Relaxed surfaces of RbZr2Te2O (P4/mmm)

Miller indices refer to the conventional cell with roughly a = 4.3 Å, c = 8.4 Å. A slab's termination, or an adsorbate's site, needn't be the most stable one. Unless it was free, the lattice is the bulk crystal's, which may come from another functional.

A (001) slab (4 O, 4 Rb, 8 Te and 8 Zr atoms), relaxed in r2SCAN+rVV10:
24
Lattice="6.1477 0 0 0 6.1477 0 0 0 32.9368" pbc="T T F"
Rb 0 0 8.398
Te 3.074 0 10.088
Te 0 3.074 10.088
O 0 0 12.166
Zr 1.54 1.54 12.187
Zr 4.608 1.54 12.187
O 3.074 3.074 12.22
Zr 1.54 4.608 12.187
Zr 4.608 4.608 12.187
Te 3.074 0 14.296
Te 0 3.074 14.296
Rb 0 0 16.468
Rb 3.074 3.074 16.468
Te 3.074 0 18.641
Te 0 3.074 18.641
Zr 1.54 1.54 20.75
Zr 4.608 1.54 20.75
O 3.074 3.074 20.717
Zr 1.54 4.608 20.75
Zr 4.608 4.608 20.75
O 0 0 20.771
Te 3.074 0 22.849
Te 0 3.074 22.849
Rb 0 0 24.538

A (001) slab with Te2Zr2O beyond the crystal's formula (2 O, 1 Rb, 4 Te and 4 Zr atoms), relaxed in r2SCAN+rVV10:
11
Lattice="4.3471 0 0 0 4.3471 0 0 0 28.619" pbc="T T F"
Te 2.174 2.174 8.016
Zr 2.174 0 10.06
Zr 0 2.174 10.06
O 0 0 10.221
Te 2.174 2.174 12.174
Rb 0 0 14.31
Te 2.174 2.174 16.445
O 0 0 18.398
Zr 2.174 0 18.559
Zr 0 2.174 18.559
Te 2.174 2.174 20.603

A (001) slab with Te4Zr2O2 beyond the crystal's formula (4 O, 2 Rb, 8 Te and 6 Zr atoms), relaxed in r2SCAN+rVV10:
20
Lattice="4.3471 0 0 0 8.6942 0 0 0 28.619" pbc="T T F"
Te 2.174 2.173 8.177
Te 2.174 6.522 8.177
Zr 0 1.936 10.129
Zr 2.174 4.347 10.078
Zr 0 6.758 10.129
O 0 4.347 10.167
O 0 0 10.285
Te 2.174 2.243 12.194
Te 2.174 6.451 12.194
Rb 0 0 14.24
Rb 0 4.347 14.379
Te 2.174 2.104 16.425
Te 2.174 6.59 16.425
O 0 4.347 18.334
O 0 0 18.452
Zr 2.174 0 18.541
Zr 0 2.411 18.49
Zr 0 6.283 18.49
Te 2.174 2.175 20.442
Te 2.174 6.52 20.442
